Relaxed crystal structures

HfBr (R-3m), relaxed in rev-vdW-DF2:
{"group": "R-3m", "cell": {"a": 3.455, "c": 27.966}, "sites": [["Hf", "6c", 0, 0, 0.2067], ["Br", "6c", 0, 0, 0.3919]]}

HfTe3 (Cmcm), relaxed in rev-vdW-DF2:
{"group": "Cmcm", "cell": {"a": 4.376, "b": 23.352, "c": 4.393}, "sites": [["Hf", "4c", 0, 0.1635, 0.25], ["Te", "4c", 0, 0.2909, 0.25], ["Te", "4c", 0, 0.9235, 0.25], ["Te", "4c", 0, 0.5766, 0.25]]}

HfCl (R-3m), relaxed in rev-vdW-DF2:
{"group": "R-3m", "cell": {"a": 3.362, "c": 26.591}, "sites": [["Hf", "6c", 0, 0, 0.2095], ["Cl", "6c", 0, 0, 0.3911]]}

HfI (P4/nmm), relaxed in rev-vdW-DF2:
{"group": "P4/nmm", "origin": 1, "cell": {"a": 4.073, "c": 7.263}, "sites": [["Hf", "2a", 0, 0, 0], ["I", "2c", 0, 0.5, 0.3051]]}

Hf3TcCl2 (P4mm), relaxed in rev-vdW-DF2:
{"group": "P4mm", "cell": {"a": 3.216, "c": 11.55}, "sites": [["Cl", "1b", 0.5, 0.5, 0.128], ["Hf", "1a", 0, 0, 0.2835], ["Tc", "1b", 0.5, 0.5, 0.4196], ["Hf", "1a", 0, 0, 0.5599], ["Hf", "1b", 0.5, 0.5, 0.7491], ["Cl", "1a", 0, 0, 0.8854]]}

Hf2AsTe4Br (Pm), relaxed in rev-vdW-DF2:
{"group": "Pm", "cell": {"a": 5.982, "b": 3.777, "c": 9.882, "beta": 100.65}, "sites": [["Hf", "1a", 0.287, 0, 0.655], ["Hf", "1b", 0.7729, 0.5, 0.3423], ["Br", "1a", 0.8059, 0, 0.548], ["As", "1b", 0.2605, 0.5, 0.4484], ["Te", "1a", 0.4677, 0, 0.1811], ["Te", "1a", 0.9423, 0, 0.1643], ["Te", "1b", 0.5981, 0.5, 0.8238], ["Te", "1b", 0.1071, 0.5, 0.8392]]}

Hf2AsTe4Br (Pmm2), relaxed in rev-vdW-DF2:
{"group": "Pmm2", "cell": {"a": 5.898, "b": 3.801, "c": 9.874}, "sites": [["Hf", "1a", 0, 0, 0.652], ["Hf", "1d", 0.5, 0.5, 0.3458], ["Br", "1c", 0.5, 0, 0.5495], ["As", "1b", 0, 0.5, 0.4503], ["Te", "2f", 0.2474, 0.5, 0.8283], ["Te", "2e", 0.2575, 0, 0.1791]]}

HfTe3 (Pmmn), relaxed in rev-vdW-DF2:
{"group": "Pmmn", "origin": 2, "cell": {"a": 5.914, "b": 3.893, "c": 10.128}, "sites": [["Hf", "2a", 0.25, 0.25, 0.6664], ["Te", "2b", 0.25, 0.75, 0.4476], ["Te", "4f", 0.5065, 0.25, 0.1689]]}

HfTe3 (C2/m), relaxed in rev-vdW-DF2:
{"group": "C2/m", "cell": {"a": 6.211, "b": 6.185, "c": 12.055, "beta": 97.52}, "sites": [["Hf", "4i", 0.2897, 0, 0.169], ["Te", "4i", 0.7703, 0, 0.0802], ["Te", "8j", 0.0833, 0.2503, 0.3392]]}

Hf2Te3I (P3m1), relaxed in rev-vdW-DF2:
{"group": "P3m1", "cell": {"a": 3.913, "c": 13.615}, "sites": [["Hf", "1a", 0, 0, 0], ["Te", "1b", "1/3", "2/3", 0.1309], ["Te", "1c", "2/3", "1/3", 0.3611], ["Hf", "1a", 0, 0, 0.4887], ["I", "1b", "1/3", "2/3", 0.6291], ["Te", "1c", "2/3", "1/3", 0.8685]]}

HfTe3 (C2/m), relaxed in rev-vdW-DF2:
{"group": "C2/m", "cell": {"a": 21.177, "b": 3.89, "c": 5.921, "beta": 97.1}, "sites": [["Hf", "4i", 0.3302, 0, 0.2855], ["Te", "4i", 0.2752, 0, 0.7617], ["Te", "4i", 0.0907, 0, 0.4359], ["Te", "4i", 0.09, 0, 0.9209]]}
